Relaxed point defects in In2SnS (I-42d)

Each is one defect in a periodic cell, named by the atoms that it adds and removes. Nearby atoms may have rearranged, and its site needn't be the most stable one. Unless it was free, the lattice is the bulk crystal's, which may come from another functional.

One interstitial Sn atom (In24S12Sn13, charge +3, atomic moments summing to 0.6 μB), relaxed in r2SCAN:
49
Lattice="3.1175 -9.3526 -6.3921 3.1175 9.3526 -6.3921 9.3526 -3.1175 6.3921" pbc="T T T"
Sn 6.265 -3.045 -9.709
In 4.709 1.883 -8.415
In 7.798 -1.342 -8.145
In 4.85 -4.688 -7.989
S 6.334 0.392 -6.8
Sn 9.229 -3.055 -6.491
S 6.334 -6.196 -6.434
S 6.293 6.18 -6.339
Sn 9.452 2.905 -6.148
Sn 3.931 -0.132 -5.965
In 10.993 -1.553 -4.983
In 4.843 -7.693 -4.858
In 13.944 -4.658 -4.931
In 7.732 -4.619 -4.762
In 4.765 4.627 -4.828
In 7.621 1.432 -4.69
In 4.099 -2.632 -3.885
Sn 3.307 -5.791 -3.469
S 12.534 -2.961 -3.425
S 6.265 -9.233 -3.252
Sn 9.407 -6.2 -3.19
Sn 9.295 -0.218 -3.234
S 6.226 3.12 -3.233
Sn 3.131 0.062 -3.084
S 12.417 3.066 -3.132
Sn 9.326 6.275 -3.14
S 6.356 -3.312 -2.867
In 10.906 -4.292 -1.798
In 10.982 -10.788 -1.652
In 10.755 1.554 -1.657
In 7.817 -7.859 -1.604
In 7.729 4.602 -1.601
In 1.565 -1.815 -1.543
In 4.843 1.689 -1.533
In 7.842 -1.716 -1.427
In 4.801 -4.775 -1.294
Sn 12.376 -6.18 -0.164
S 9.369 -9.373 -0.074
S 9.354 3.145 -0.084
Sn 12.415 -0.09 0.001
Sn 0.103 0.06 -0.045
S 9.406 -3.152 0.126
Sn 6.313 0.015 0.102
In 10.594 -7.664 1.447
In 4.579 -1.527 1.627
In 7.975 1.658 1.599
In 7.869 -4.643 1.683
In 10.682 -1.513 1.757
S 9.378 0.149 3.271

One interstitial Sn atom (In24S12Sn13, charge -1, atomic moments summing to 0.6 μB), loosely relaxed in r2SCAN:
49
Lattice="3.1175 -9.3526 -6.3921 3.1175 9.3526 -6.3921 9.3526 -3.1175 6.3921" pbc="T T T"
Sn 6.234 2.566 -10.088
Sn 6.228 -2.868 -9.85
S 9.39 -0.32 -9.07
In 4.625 -4.382 -8.188
In 4.625 1.458 -8.055
In 7.548 -1.581 -7.76
S 6.295 -5.762 -6.782
S 12.368 -0.062 -6.38
Sn 3.213 3.239 -6.395
Sn 9.311 -3.132 -6.311
S 6.017 -0.007 -6.24
S 7.096 5.587 -5.553
In 13.832 -4.406 -4.933
In 7.63 -4.651 -4.786
In 7.625 1.595 -4.849
In 5.865 -7.639 -4.665
In 10.894 -1.524 -4.728
In 4.914 4.757 -4.702
In 4.471 -1.517 -4.592
S 12.258 2.982 -3.457
S 6.125 -3.111 -3.267
Sn 9.159 -6.314 -3.16
Sn 9.193 0.015 -3.164
S 12.285 -3.114 -3.14
S 6.244 3.121 -3.107
Sn 2.864 0.074 -2.858
In 4.402 -4.707 -2.024
In 10.914 -10.55 -1.783
In 1.902 -3.194 -1.711
In 7.765 4.747 -1.666
In 10.695 -4.574 -1.565
In 7.613 -1.634 -1.565
In 10.842 1.649 -1.634
In 4.635 1.822 -1.564
In 7.716 -8.009 -1.457
Sn 5.999 -6.193 -0.235
Sn 1.997 -0.779 -0.211
S 9.352 3.276 -0.076
Sn 12.328 -6.189 0.032
S 9.272 -3.011 -0.002
Sn 6.161 0.099 0.083
Sn 12.219 -11.663 0.38
In 7.694 -4.656 1.419
In 7.861 1.773 1.517
In 10.762 -7.95 1.553
In 10.839 -1.455 1.638
In 4.296 -1.362 1.615
Sn 6.276 -2.964 3.12
S 9.349 0.271 3.075

One interstitial Sn atom (In24S12Sn13, charge -3, atomic moments summing to 0.5 μB), relaxed in r2SCAN:
49
Lattice="3.1175 -9.3526 -6.3921 3.1175 9.3526 -6.3921 9.3526 -3.1175 6.3921" pbc="T T T"
Sn 6.229 -2.871 -9.811
S 9.316 -0.189 -9.051
In 4.595 -4.358 -8.159
In 4.687 1.493 -8.093
In 4.836 6.037 -7.954
In 7.6 -1.549 -7.761
S 6.352 -5.677 -6.801
S 12.406 -0.047 -6.412
Sn 3.207 3.229 -6.423
Sn 9.364 -3.133 -6.328
S 6.056 0.01 -6.253
S 7.008 5.458 -5.73
In 13.858 -4.406 -4.939
In 7.668 1.642 -4.876
In 5.992 -7.651 -4.761
In 7.677 -4.596 -4.754
In 10.95 -1.518 -4.746
In 4.882 4.723 -4.692
In 4.484 -1.457 -4.591
Sn 3.211 -6.831 -3.758
S 12.195 3.014 -3.543
S 6.156 -3.058 -3.289
Sn 9.146 -6.34 -3.155
Sn 9.207 0.011 -3.205
S 12.305 -3.11 -3.121
S 6.26 3.119 -3.107
Sn 2.823 0.06 -2.833
In 4.306 -4.613 -2.08
In 10.942 -10.604 -1.76
In 10.858 1.653 -1.681
In 10.688 -4.586 -1.575
In 7.583 -1.55 -1.552
In 4.615 1.817 -1.581
In 7.831 4.688 -1.631
In 7.683 -7.955 -1.376
Sn 5.944 -6.093 -0.283
Sn 2.08 -0.824 -0.141
S 9.232 -3.004 -0.041
S 9.366 3.201 -0.019
Sn 12.312 -6.168 0.075
Sn 6.042 0.077 0.136
Sn 12.277 -11.701 0.359
In 7.636 -4.604 1.409
In 7.823 1.702 1.513
In 10.783 -7.958 1.617
In 10.831 -1.492 1.618
In 4.311 -1.528 1.734
S 9.34 0.249 3.1
Sn 6.244 -2.961 3.168

One interstitial In atom (In25S12Sn12, charge +3), relaxed in r2SCAN:
49
Lattice="3.1175 -9.3526 -6.3921 3.1175 9.3526 -6.3921 9.3526 -3.1175 6.3921" pbc="T T T"
S 9.313 0.011 -9.579
Sn 6.449 -3.135 -9.45
In 4.752 1.307 -8.133
In 4.711 -4.787 -7.843
In 7.916 -1.301 -7.803
Sn 3.262 3.138 -6.514
Sn 9.332 -3.237 -6.364
Sn 3.109 -3.089 -6.361
S 6.225 0.034 -6.356
S 12.442 -0.006 -6.39
Sn 9.347 3.122 -6.361
S 6.234 -6.266 -6.317
In 10.998 -1.579 -4.851
In 13.994 -4.578 -4.805
In 4.777 -1.553 -4.777
In 7.702 1.585 -4.752
In 4.944 4.681 -4.828
In 4.735 -7.777 -4.742
In 7.607 -4.682 -4.729
Sn 3.086 -6.161 -3.184
S 12.436 -3.167 -3.216
S 6.185 -3.11 -3.191
Sn 9.326 -0.075 -3.231
Sn 3.165 0.015 -3.158
S 6.23 3.092 -3.182
Sn 9.266 -6.208 -3.131
In 10.941 1.647 -1.786
In 1.566 -1.699 -1.656
In 7.79 4.572 -1.668
In 10.846 -10.816 -1.551
In 7.742 -7.914 -1.568
In 4.692 -4.575 -1.56
In 10.909 -4.612 -1.604
In 7.767 -1.691 -1.614
In 4.667 1.699 -1.554
S 9.363 -3.121 -0.068
Sn 0.089 0.023 -0.062
S 3.143 -3.084 -0.038
Sn 6.163 -0.077 -0.048
S 9.369 3.076 0.002
In 7.91 -4.637 1.545
In 10.77 -7.802 1.564
In 10.826 -1.689 1.557
In 4.529 -1.565 1.629
In 7.629 1.567 1.573
In 10.98 1.567 1.624
S 9.359 -6.195 3.124
S 9.338 0.03 3.146
Sn 6.26 -3.106 3.166

One interstitial In atom (In25S12Sn12, charge +1), loosely relaxed in r2SCAN:
49
Lattice="3.1175 -9.3526 -6.3921 3.1175 9.3526 -6.3921 9.3526 -3.1175 6.3921" pbc="T T T"
S 9.292 0.003 -9.586
Sn 6.283 -3.159 -9.51
In 4.684 1.376 -8.106
In 4.658 -4.934 -7.901
In 7.816 -1.403 -7.883
Sn 9.356 -3.181 -6.407
Sn 3.138 -3.134 -6.418
S 12.463 -0.051 -6.376
S 6.187 0.013 -6.403
Sn 9.366 3.068 -6.393
S 6.276 -6.277 -6.337
Sn 3.213 9.286 -6.326
In 4.802 4.707 -4.886
In 4.76 -7.755 -4.763
In 7.717 -4.708 -4.762
In 13.925 -4.621 -4.797
In 4.798 -1.619 -4.797
In 10.961 -1.553 -4.819
In 7.674 1.545 -4.795
S 6.182 3.128 -3.29
Sn 9.341 -6.322 -3.192
Sn 3.084 -6.185 -3.2
S 6.254 -3.154 -3.199
S 12.408 -3.155 -3.221
Sn 9.319 -0.025 -3.191
Sn 3.222 -0.064 -3.141
In 7.717 4.715 -1.855
In 10.852 1.77 -1.721
In 7.781 -7.967 -1.59
In 4.709 -4.606 -1.582
In 10.882 -4.64 -1.614
In 1.568 -1.694 -1.618
In 7.767 -1.678 -1.58
In 4.705 1.718 -1.611
In 10.832 -11.039 -1.454
S 9.376 3.447 -0.315
Sn 12.48 -0.009 -0.106
S 3.165 -3.103 -0.034
S 9.375 -3.137 -0.038
Sn 6.245 0.055 -0.033
In 7.88 -4.655 1.542
In 4.529 -1.439 1.531
In 10.782 -7.793 1.554
In 10.858 -1.736 1.647
In 7.914 1.534 1.605
In 10.658 1.522 1.595
Sn 6.218 -3.02 3.035
S 9.35 -6.192 3.135
S 9.396 -0.367 3.489

S in place of one In atom (In23S13Sn12, charge +3), relaxed in r2SCAN:
48
Lattice="3.1175 -9.3526 -6.3921 3.1175 9.3526 -6.3921 9.3526 -3.1175 6.3921" pbc="T T T"
Sn 6.149 0.004 -12.569
Sn 6.348 -3.012 -9.708
Sn 6.097 2.83 -9.695
S 9.451 -0.32 -9.307
In 4.508 -4.602 -8.205
In 4.618 1.291 -7.87
In 7.803 -1.593 -7.807
S 6.391 -5.744 -6.903
Sn 9.53 -3.265 -6.269
S 6.296 -0.032 -6.315
Sn 3.175 3.085 -6.303
S 4.323 -7.673 -4.989
In 7.491 -4.696 -4.891
In 4.737 -1.492 -4.774
In 11.037 -1.474 -4.753
In 7.784 1.568 -4.811
In 4.899 4.681 -4.842
In 13.686 -4.659 -4.653
Sn 9.355 -6.207 -3.302
S 6.153 -3.161 -3.255
S 6.34 3.149 -3.259
S 12.328 -3.141 -3.083
Sn 9.352 0.03 -3.121
Sn 3.135 0.058 -3.11
In 7.76 -7.986 -1.734
In 4.669 -4.771 -1.747
In 4.695 1.857 -1.652
In 10.774 -10.715 -1.628
In 7.698 -1.682 -1.622
In 11.063 1.623 -1.592
In 7.872 4.497 -1.608
In 10.692 -4.521 -1.543
In 1.699 -1.597 -1.395
Sn 6.129 0.05 -0.056
S 9.405 -9.283 0.018
Sn 6.341 -6.259 -0.042
Sn 12.429 -6.129 -0.042
S 3.274 -3.207 -0.025
S 9.287 -3.045 0.042
S 9.457 3.103 -0.011
In 7.899 1.557 1.471
In 10.864 -7.737 1.602
In 8.047 -4.789 1.613
In 10.793 -1.572 1.66
In 4.619 -1.546 1.698
Sn 6.349 -3.237 3.159
S 9.267 0.02 3.164
S 9.504 -6.193 3.315

S in place of one In atom (In23S13Sn12, charge +1), relaxed in r2SCAN:
48
Lattice="3.1175 -9.3526 -6.3921 3.1175 9.3526 -6.3921 9.3526 -3.1175 6.3921" pbc="T T T"
Sn 6.068 2.822 -9.711
Sn 6.267 -3.065 -9.631
S 9.307 -0.046 -9.5
In 7.867 -1.498 -7.982
In 4.817 -4.779 -7.95
In 4.605 1.259 -7.914
S 6.485 -6.089 -6.563
Sn 15.251 -3.199 -6.351
Sn 3.221 -3.128 -6.362
Sn 9.419 -3.105 -6.354
S 6.293 -0.047 -6.367
Sn 3.181 3.111 -6.39
S 12.475 0.066 -6.311
S 3.839 -7.435 -5.429
In 4.826 4.734 -4.86
In 7.789 -4.71 -4.829
In 10.998 -1.508 -4.751
In 7.731 1.558 -4.807
In 13.695 -4.781 -4.67
In 4.819 -1.554 -4.741
S 6.32 3.195 -3.27
Sn 9.351 -6.296 -3.166
S 6.277 -3.172 -3.23
S 12.333 -3.178 -3.137
Sn 9.316 0.005 -3.131
Sn 3.247 0.083 -3.124
In 4.705 -4.74 -1.799
In 10.763 -10.583 -1.666
In 7.76 -8.012 -1.674
In 7.77 -1.732 -1.56
In 10.979 1.639 -1.617
In 4.83 1.799 -1.597
In 7.826 4.578 -1.564
In 10.867 -4.676 -1.501
In 1.661 -1.514 -1.492
S 3.195 -3.153 -0.081
Sn 6.287 -6.252 -0.026
S 9.406 -3.113 0.031
Sn 6.254 -0.008 0.005
S 9.361 3.055 -0.017
In 7.963 -4.684 1.584
In 10.883 -1.566 1.644
In 7.926 1.518 1.637
In 10.827 -7.696 1.672
In 4.523 -1.451 1.675
Sn 6.277 -3.139 3.182
S 9.407 -6.119 3.296
S 9.42 0.019 3.258

S in place of one In atom (In23S13Sn12, charge +2, atomic moments summing to 0.6 μB), relaxed in r2SCAN:
48
Lattice="3.1175 -9.3526 -6.3921 3.1175 9.3526 -6.3921 9.3526 -3.1175 6.3921" pbc="T T T"
Sn 6.062 2.828 -9.73
Sn 6.288 -3.07 -9.64
S 9.305 -0.109 -9.474
In 4.727 -4.756 -8.012
In 7.852 -1.541 -7.935
In 4.628 1.264 -7.904
S 6.493 -5.997 -6.662
Sn 3.179 -3.12 -6.371
S 6.306 -0.05 -6.358
Sn 3.196 3.094 -6.367
Sn 9.478 -3.159 -6.326
Sn 15.305 -3.192 -6.328
S 3.867 -7.4 -5.445
In 4.847 4.714 -4.85
In 7.706 -4.72 -4.833
In 4.814 -1.545 -4.761
In 7.753 1.553 -4.817
In 11.01 -1.495 -4.728
In 13.705 -4.732 -4.639
S 6.346 3.18 -3.273
Sn 9.389 -6.285 -3.2
S 6.246 -3.179 -3.238
S 12.334 -3.17 -3.102
Sn 9.322 0.02 -3.117
Sn 3.245 0.072 -3.124
In 4.676 -4.745 -1.793
In 7.729 -7.997 -1.719
In 10.739 -10.565 -1.637
In 7.768 -1.739 -1.578
In 11.01 1.63 -1.597
In 4.835 1.802 -1.609
In 7.852 4.524 -1.56
In 10.827 -4.633 -1.495
In 1.681 -1.536 -1.485
S 3.21 -3.163 -0.064
Sn 6.29 -6.247 -0.041
S 9.381 -3.102 0.047
Sn 6.242 -0.02 -0.01
S 9.411 3.063 0.009
S 9.335 -9.251 0.075
In 7.954 -4.695 1.595
In 7.94 1.508 1.58
In 10.796 -7.681 1.673
In 10.878 -1.573 1.652
In 4.534 -1.472 1.68
Sn 6.286 -3.144 3.212
S 9.387 0.007 3.236
S 9.404 -6.118 3.312

In in place of one S atom (In25S11Sn12, charge +1), relaxed in r2SCAN:
48
Lattice="3.1175 -9.3526 -6.3921 3.1175 9.3526 -6.3921 9.3526 -3.1175 6.3921" pbc="T T T"
Sn 6.271 -3.134 -9.687
In 4.983 0.991 -8.394
In 4.731 -4.763 -8.06
In 7.352 -1.067 -8.117
Sn 3.472 2.898 -6.581
Sn 9.035 -2.792 -6.505
Sn 3.177 -9.289 -6.39
S 6.28 -6.173 -6.424
Sn 9.362 2.978 -6.206
In 5.476 0.466 -5.583
In 13.927 -4.756 -4.915
In 10.943 -1.504 -4.903
In 4.784 -7.645 -4.813
In 7.735 -4.607 -4.825
In 4.832 4.632 -4.832
In 7.729 1.655 -4.392
In 4.417 -2.067 -4.331
S 12.378 -3.167 -3.409
S 6.157 -9.271 -3.238
Sn 9.338 -6.225 -3.198
Sn 3.056 -6.127 -3.223
Sn 3.115 0.134 -3.171
Sn 9.415 -0.091 -3.065
S 6.226 -3.276 -2.984
S 6.256 3.304 -2.989
In 11.016 -10.789 -1.693
In 7.734 -7.888 -1.61
In 10.893 -4.516 -1.64
In 1.585 -1.686 -1.576
In 11.043 1.615 -1.599
In 7.768 -1.696 -1.497
In 4.755 1.721 -1.53
In 7.737 4.81 -1.456
In 4.675 -4.745 -1.406
S 9.337 -9.388 -0.085
Sn 12.419 -6.275 -0.093
S 9.34 3.122 -0.089
S 3.161 -3.107 0.013
S 9.365 -3.136 0.058
Sn 6.239 0.014 0.06
In 10.882 -1.505 1.447
In 10.708 -7.808 1.494
In 7.873 -4.65 1.648
In 4.525 -1.495 1.644
In 7.924 1.614 1.587
S 9.433 0.036 3.082
S 9.384 -6.207 3.191
Sn 6.211 -3.051 3.222

In in place of one S atom (In25S11Sn12, charge +3), relaxed in r2SCAN:
48
Lattice="3.1175 -9.3526 -6.3921 3.1175 9.3526 -6.3921 9.3526 -3.1175 6.3921" pbc="T T T"
Sn 6.07 -3.195 -9.812
In 7.924 -1.643 -8.465
In 4.581 1.472 -8.414
In 4.73 -4.791 -7.976
S 6.288 -6.179 -6.383
Sn 9.208 -2.973 -6.409
Sn 3.141 3.028 -6.431
S 6.268 6.211 -6.373
Sn 9.363 2.979 -6.221
In 5.172 0.659 -5.597
In 13.895 -4.605 -4.974
In 4.816 -7.753 -4.856
In 10.973 -1.428 -4.948
In 7.714 -4.64 -4.759
In 4.828 4.625 -4.844
In 7.73 1.634 -4.451
In 4.459 -2.016 -4.275
S 12.351 -3.096 -3.426
S 6.291 -9.299 -3.303
Sn 3.209 -6.136 -3.259
Sn 9.355 -6.215 -3.162
Sn 9.333 6.24 -3.167
Sn 9.387 -0.115 -3.098
Sn 3.106 0.149 -3.102
S 6.219 3.245 -3.051
S 6.258 -3.242 -2.974
In 10.955 -10.782 -1.688
In 7.778 -7.879 -1.582
In 10.892 -4.482 -1.63
In 1.584 -1.743 -1.578
In 10.909 1.704 -1.63
In 7.804 -1.705 -1.473
In 4.76 1.716 -1.479
In 7.769 4.685 -1.503
In 4.713 -4.711 -1.402
S 9.404 -9.341 -0.064
Sn 12.501 -6.178 -0.076
Sn 0.071 0.067 -0.088
S 9.333 3.133 -0.055
S 9.363 -3.148 0.082
Sn 6.301 0.023 0.059
In 10.798 -7.778 1.527
In 4.621 -1.554 1.581
In 10.75 -1.546 1.597
In 7.926 1.626 1.632
In 7.893 -4.678 1.663
S 9.39 -6.252 3.196
S 9.385 0.056 3.185

In in place of one S atom (In25S11Sn12, charge -1), relaxed in r2SCAN:
48
Lattice="3.1175 -9.3526 -6.3921 3.1175 9.3526 -6.3921 9.3526 -3.1175 6.3921" pbc="T T T"
Sn 6.209 0.039 -12.686
Sn 6.176 -3.234 -9.726
In 7.436 -1.203 -8.3
In 4.983 1.088 -8.332
In 4.635 -4.788 -8.006
S 6.276 -6.231 -6.48
Sn 9.056 -2.839 -6.505
Sn 3.474 2.848 -6.522
S 12.412 -0.034 -6.447
S 6.255 6.247 -6.341
Sn 9.47 3.141 -6.241
In 6.205 0.014 -5.91
In 4.777 -7.639 -4.833
In 7.739 -4.664 -4.847
In 13.843 -4.733 -4.845
In 10.848 -1.461 -4.843
In 4.824 4.598 -4.846
In 4.774 -1.923 -4.66
In 7.728 1.823 -4.559
S 12.352 -3.122 -3.362
S 6.202 -9.276 -3.289
Sn 9.37 -6.25 -3.222
Sn 3.074 -6.117 -3.232
Sn 3.129 -0.164 -3.21
Sn 9.362 0.093 -3.095
S 12.47 3.146 -3.143
S 6.247 -3.311 -3.05
S 6.236 3.291 -3.018
In 4.67 1.607 -1.676
In 10.972 -10.809 -1.628
In 7.744 -7.869 -1.607
In 10.935 -4.566 -1.632
In 7.805 -1.694 -1.619
In 1.527 -1.622 -1.497
In 11.08 1.551 -1.505
In 7.736 4.778 -1.471
In 4.673 -4.695 -1.448
S 9.332 3.104 -0.063
Sn 12.38 -6.299 0.002
S 9.43 -3.076 -0.015
Sn 6.249 -0.005 -0.048
In 10.666 -7.798 1.552
In 7.987 -4.57 1.631
In 10.98 -1.594 1.555
In 4.594 -1.51 1.597
In 7.909 1.537 1.559
S 9.422 -0.035 3.088
Sn 6.233 -3.076 3.214

In in place of one S atom (In25S11Sn12, charge -3), loosely relaxed in r2SCAN:
48
Lattice="3.1175 -9.3526 -6.3921 3.1175 9.3526 -6.3921 9.3526 -3.1175 6.3921" pbc="T T T"
Sn 6.192 -0.019 -12.682
Sn 6.362 -3.118 -9.498
Sn 6.086 3.129 -9.533
In 7.948 -1.287 -8.079
In 4.515 1.261 -8.135
In 4.652 -4.704 -7.955
Sn 9.311 -3.144 -6.517
S 12.439 -0.041 -6.462
S 6.214 -6.25 -6.393
In 6.239 0.028 -6.439
Sn 3.092 -3.073 -6.306
Sn 9.374 3.075 -6.193
In 10.835 -1.508 -4.89
In 7.722 -4.689 -4.827
In 4.72 4.643 -4.827
In 4.717 -7.719 -4.746
In 13.938 -4.739 -4.659
In 4.971 -1.688 -4.739
In 7.486 1.664 -4.657
S 6.357 -9.319 -3.371
S 12.276 -3.13 -3.363
Sn 3.122 -0.131 -3.278
Sn 9.313 -6.252 -3.158
Sn 9.378 0.182 -3.234
S 6.263 -3.258 -3.074
S 6.19 3.247 -3.04
In 7.893 -1.631 -1.706
In 10.931 -10.86 -1.603
In 7.722 -7.877 -1.558
In 10.932 -4.601 -1.615
In 1.53 -1.604 -1.554
In 4.607 1.611 -1.65
In 10.949 1.742 -1.561
In 4.687 -4.732 -1.515
In 7.889 4.554 -1.49
Sn 12.542 0.012 -0.164
Sn 6.271 -0.023 -0.101
S 3.121 -3.128 -0.011
S 9.443 -3.046 -0.049
S 9.369 3.075 0.136
In 10.766 -7.802 1.537
In 7.998 -4.59 1.513
In 4.658 -1.609 1.513
In 10.934 -1.48 1.579
In 7.823 1.51 1.629
S 9.364 -6.173 3.174
Sn 6.265 -3.165 3.179
S 9.362 -0.001 3.2

In in place of one S atom (In25S11Sn12, charge -2, atomic moments summing to 0.6 μB), relaxed in r2SCAN:
48
Lattice="3.1175 -9.3526 -6.3921 3.1175 9.3526 -6.3921 9.3526 -3.1175 6.3921" pbc="T T T"
Sn 6.206 0.002 -12.706
Sn 6.237 -3.177 -9.609
In 7.775 -1.344 -8.197
In 4.665 1.28 -8.223
In 4.623 -4.737 -7.951
Sn 9.234 -3.05 -6.49
Sn 3.254 3.03 -6.502
S 6.235 -6.238 -6.418
S 12.441 -0.038 -6.45
S 6.249 6.221 -6.37
Sn 3.081 -3.089 -6.309
In 6.234 0.002 -6.307
Sn 9.413 3.086 -6.197
In 10.845 -1.477 -4.867
In 4.745 -7.712 -4.787
In 7.73 -4.696 -4.816
In 13.892 -4.711 -4.753
In 4.762 4.636 -4.834
In 4.922 -1.752 -4.69
In 7.533 1.725 -4.646
S 12.306 -3.106 -3.364
S 6.299 -9.317 -3.334
Sn 9.348 -6.253 -3.165
Sn 3.048 -6.166 -3.198
Sn 3.131 -0.152 -3.233
Sn 9.352 0.166 -3.205
S 6.272 -3.274 -3.063
S 6.191 3.271 -3.04
In 7.873 -1.65 -1.676
In 4.62 1.619 -1.65
In 10.94 -10.839 -1.616
In 7.736 -7.878 -1.569
In 10.948 -4.58 -1.613
In 4.706 -4.715 -1.484
In 1.531 -1.633 -1.534
In 10.976 1.655 -1.534
In 7.835 4.639 -1.499
Sn 6.27 -0.007 -0.091
S 9.438 -3.056 -0.031
S 9.353 3.095 0.042
In 10.731 -7.79 1.546
In 4.646 -1.567 1.535
In 8.002 -4.593 1.56
In 10.935 -1.547 1.602
In 7.857 1.526 1.603
S 9.356 -6.203 3.22
Sn 6.258 -3.133 3.181
S 9.38 -0.014 3.167

S in place of one Sn atom (In64S33Sn31, charge +2), relaxed in r2SCAN:
128
Lattice="12.4702 12.4702 0 -12.4702 12.4702 0 0 12.4702 12.7843" pbc="T T T"
Sn -6.229 6.249 0.013
Sn 0.011 6.277 0.002
S -9.411 9.411 0
S -3.121 9.364 0.004
S 3.108 9.353 0.008
Sn -6.205 12.476 0.01
Sn 0.007 12.482 0.008
Sn 6.211 12.493 0.01
S 12.466 12.475 0.005
S 9.403 15.536 0.012
S -3.11 15.592 0.008
S 3.121 15.58 0.002
Sn -0.002 18.683 0.001
S -3.06 21.876 0.014
In -1.685 4.746 1.586
In -4.584 7.832 1.606
In 1.655 7.823 1.622
In -7.9 10.934 1.591
In -1.668 10.929 1.595
In 4.554 10.919 1.593
In -4.558 14.042 1.603
In 1.668 14.031 1.601
In 7.896 14.023 1.603
In -10.945 14.091 1.586
In -7.915 17.141 1.6
In -1.659 17.136 1.616
In 4.584 17.127 1.594
In 1.685 20.214 1.578
In -4.565 20.279 1.612
In -1.54 23.334 1.595
S -9.439 12.506 3.076
S -3.041 24.912 3.098
S 3.109 6.234 3.197
Sn -6.248 9.387 3.211
Sn -0.022 9.376 3.201
Sn 6.208 9.362 3.186
S -3.121 12.476 3.199
S 3.119 12.47 3.201
Sn -6.234 15.593 3.19
Sn 0.009 15.586 3.2
Sn 6.238 15.582 3.212
Sn 12.328 15.6 3.234
S -3.113 18.709 3.199
S 3.136 18.694 3.193
S 9.333 18.728 3.205
Sn 0.138 21.829 3.229
In -1.55 7.692 4.802
In -4.676 11.043 4.81
In 1.551 11.03 4.782
In -7.801 13.934 4.781
In -1.556 13.926 4.781
In 4.671 13.917 4.807
In -10.895 17.222 4.768
In -4.679 17.254 4.802
In 1.552 17.263 4.791
In 7.791 17.259 4.8
In -7.805 20.168 4.807
In -1.578 20.206 4.766
In 4.679 20.169 4.793
In -4.682 23.467 4.786
In 1.618 23.549 4.829
In -1.616 26.352 4.839
Sn -3.116 9.358 6.386
Sn 3.099 9.375 6.388
S -6.21 12.491 6.434
S 0 12.475 6.405
Sn -3.098 15.59 6.383
Sn 3.131 15.62 6.386
Sn 9.344 15.611 6.42
S -12.456 18.68 6.37
S -6.24 18.706 6.392
S -0.016 18.732 6.358
S 6.235 18.712 6.399
Sn 3.143 21.836 6.409
Sn -3.1 21.853 6.408
S -6.262 24.929 6.426
S -0.003 24.94 6.39
Sn 3.111 28.048 6.398
In -1.396 10.868 7.971
In -4.741 14.054 8.022
In 1.4 14.098 7.959
In -7.692 17.146 7.983
In -1.471 17.157 8.003
In 4.78 17.166 8.006
In -11.003 20.273 8.009
In -4.784 20.274 7.977
In 1.437 20.28 7.976
In 7.69 20.276 7.996
In -7.727 23.369 8.026
In -1.45 23.399 8.021
In 4.79 23.402 8.007
In -4.791 26.498 7.997
In 1.448 26.503 8.006
In -1.435 29.628 8
Sn 3.119 12.618 9.558
S 6.251 15.612 9.598
Sn -3.121 18.733 9.599
Sn 3.089 18.717 9.582
Sn 9.365 18.731 9.588
S -6.238 21.829 9.591
S -0.004 21.825 9.591
S 6.222 21.811 9.6
Sn 9.35 24.816 9.569
Sn 3.097 24.936 9.594
Sn -3.116 24.968 9.598
S 0.003 28.06 9.595
S 6.239 28.051 9.591
Sn 3.114 31.168 9.599
S -0.035 15.511 9.703
S 0.034 34.373 9.711
In -1.618 14.023 11.208
In -4.669 17.042 11.182
In 1.539 17.056 11.194
In -7.804 20.382 11.184
In -1.564 20.392 11.195
In 4.65 20.365 11.194
In -4.665 23.29 11.178
In 1.548 23.281 11.198
In 7.74 23.267 11.219
In -10.859 23.421 11.205
In -7.738 26.631 11.211
In -1.55 26.612 11.2
In 4.659 26.603 11.172
In -4.65 29.533 11.197
In 1.565 29.502 11.193
In -1.54 32.844 11.204
S 3.056 15.531 12.779
Sn 6.237 18.717 12.782
